Relaxed crystal structures

La3B2 (Cmmm), relaxed in r2SCAN:
{"group": "Cmmm", "cell": {"a": 3.228, "b": 7.178, "c": 10.748}, "sites": [["La", "2a", 0, 0, 0], ["La", "4l", 0, 0.5, 0.3244], ["B", "4j", 0, 0.2172, 0.5]]}

La3B2 (P4/mbm), relaxed in r2SCAN:
{"group": "P4/mbm", "cell": {"a": 7.116, "c": 4.498}, "sites": [["La", "2a", 0, 0, 0], ["La", "4h", 0.1744, 0.6744, 0.5], ["B", "4g", 0.4182, 0.9182, 0]]}

La3B2 (P-31m), relaxed in r2SCAN:
{"group": "P-31m", "cell": {"a": 6.465, "c": 14.393}, "sites": [["La", "6k", 0.4877, 0, 0.1396], ["La", "6k", 0.6674, 0, 0.3987], ["B", "2c", "1/3", "2/3", 0], ["B", "6i", 0.1617, 0.8383, 0]]}

La3B2 (P4/mbm), relaxed in r2SCAN:
{"group": "P4/mbm", "cell": {"a": 7.366, "c": 36.134}, "sites": [["La", "4g", 0.3155, 0.8155, 0], ["La", "8k", 0.3131, 0.8131, 0.1123], ["La", "4e", 0, 0, 0.1917], ["La", "4f", 0, 0.5, 0.2054], ["La", "8k", 0.2438, 0.7438, 0.2739], ["La", "4e", 0, 0, 0.3483], ["La", "4f", 0, 0.5, 0.3496], ["La", "8k", 0.2515, 0.7515, 0.4244], ["La", "2b", 0, 0, 0.5], ["La", "2c", 0, 0.5, 0.5], ["B", "4e", 0, 0, 0.0238], ["B", "4e", 0, 0, 0.0929], ["B", "8k", 0.0906, 0.5906, 0.0589], ["B", "16l", 0.1719, 0.0389, 0.058]]}

La3B2 (C2/m), relaxed in r2SCAN:
{"group": "C2/m", "cell": {"a": 10.386, "b": 10.395, "c": 18.511, "beta": 98.07}, "sites": [["La", "4i", 0.3391, 0, 0.1075], ["La", "4i", 0.7147, 0, 0.1074], ["La", "8j", 0.0269, 0.1878, 0.1075], ["La", "8j", 0.3159, 0.2521, 0.2656], ["La", "4i", 0.0755, 0, 0.2908], ["La", "4i", 0.5706, 0, 0.2909], ["La", "4i", 0.3516, 0, 0.4256], ["La", "4i", 0.8608, 0, 0.4247], ["La", "8j", 0.107, 0.2538, 0.428], ["B", "8j", 0.2672, 0.2501, 0.069], ["B", "4i", 0.0913, 0, 0], ["B", "4g", 0, 0.4087, 0], ["B", "8j", 0.1443, 0.3165, 0], ["B", "8j", 0.1835, 0.1444, 0]]}

La3B2 (Pm), relaxed in r2SCAN:
{"group": "Pm", "cell": {"a": 9.593, "b": 4.112, "c": 10.088, "beta": 96.23}, "sites": [["La", "1a", 0, 0, 0], ["La", "1a", 0.1521, 0, 0.6686], ["La", "1a", 0.3597, 0, 0.184], ["La", "1a", 0.5128, 0, 0.8511], ["La", "1a", 0.7615, 0, 0.4241], ["La", "1b", 0.0664, 0.5, 0.3], ["La", "1b", 0.4457, 0.5, 0.5531], ["La", "1b", 0.6773, 0.5, 0.1208], ["La", "1b", 0.8357, 0.5, 0.7274], ["B", "1b", 0.1307, 0.5, 0.8623], ["B", "1b", 0.2041, 0.5, 0.0398], ["B", "1b", 0.3089, 0.5, 0.8123], ["B", "1b", 0.3822, 0.5, 0.99], ["B", "2c", 0.2565, 0.2022, 0.926]]}

La3B2 (R-3), relaxed in r2SCAN:
{"group": "R-3", "cell": {"a": 10.201, "c": 12.2}, "sites": [["La", "18f", -0.0147, 0.3083, 0.0901], ["La", "6c", 0, 0, 0.2649], ["La", "3b", 0, 0, 0.5], ["B", "18f", 0.1005, 0.1043, 0.0598]]}

La3B2 (P4/mbm), relaxed in r2SCAN:
{"group": "P4/mbm", "cell": {"a": 7.308, "c": 37.728}, "sites": [["La", "4g", 0.3158, 0.8158, 0], ["La", "8k", 0.3143, 0.8143, 0.1084], ["La", "8k", 0.2468, 0.7468, 0.2143], ["La", "4e", 0, 0, 0.2839], ["La", "4f", 0, 0.5, 0.2838], ["La", "8k", 0.2503, 0.7503, 0.3556], ["La", "4e", 0, 0, 0.4271], ["La", "4f", 0, 0.5, 0.427], ["La", "4h", 0.2497, 0.7497, 0.5], ["B", "4e", 0, 0, 0.0228], ["B", "4e", 0, 0, 0.0886], ["B", "8k", 0.0905, 0.5905, 0.0573], ["B", "16l", 0.1723, 0.0392, 0.0557]]}

La3B2 (P4/mbm), no spin, relaxed in r2SCAN:
{"group": "P4/mbm", "cell": {"a": 7.324, "c": 36.189}, "sites": [["La", "4g", 0.3157, 0.8157, 0], ["La", "8k", 0.3149, 0.8149, 0.1125], ["La", "4e", 0, 0, 0.1936], ["La", "4f", 0, 0.5, 0.2086], ["La", "8k", 0.2233, 0.7233, 0.2733], ["La", "4e", 0, 0, 0.3496], ["La", "4f", 0, 0.5, 0.3515], ["La", "8k", 0.2679, 0.7679, 0.4237], ["La", "2b", 0, 0, 0.5], ["La", "2c", 0, 0.5, 0.5], ["B", "4e", 0, 0, 0.0238], ["B", "4e", 0, 0, 0.0928], ["B", "8k", 0.0904, 0.5904, 0.0589], ["B", "16l", 0.1723, 0.0391, 0.058]]}

La3B2 (P21/m), relaxed in r2SCAN:
{"group": "P2_1/m", "cell": {"a": 7.392, "b": 6.037, "c": 11.06, "beta": 92.28}, "sites": [["La", "2e", 0.0452, 0.25, 0.1727], ["La", "2e", 0.1422, 0.25, 0.8293], ["La", "2e", 0.4689, 0.25, 0.5898], ["La", "2e", 0.5094, 0.25, 0.2195], ["La", "2e", 0.667, 0.25, 0.9224], ["La", "2e", 0.9047, 0.25, 0.4607], ["B", "4f", 0.1884, 0.6133, 0.3071], ["B", "4f", 0.2476, 0.1142, 0.381]]}
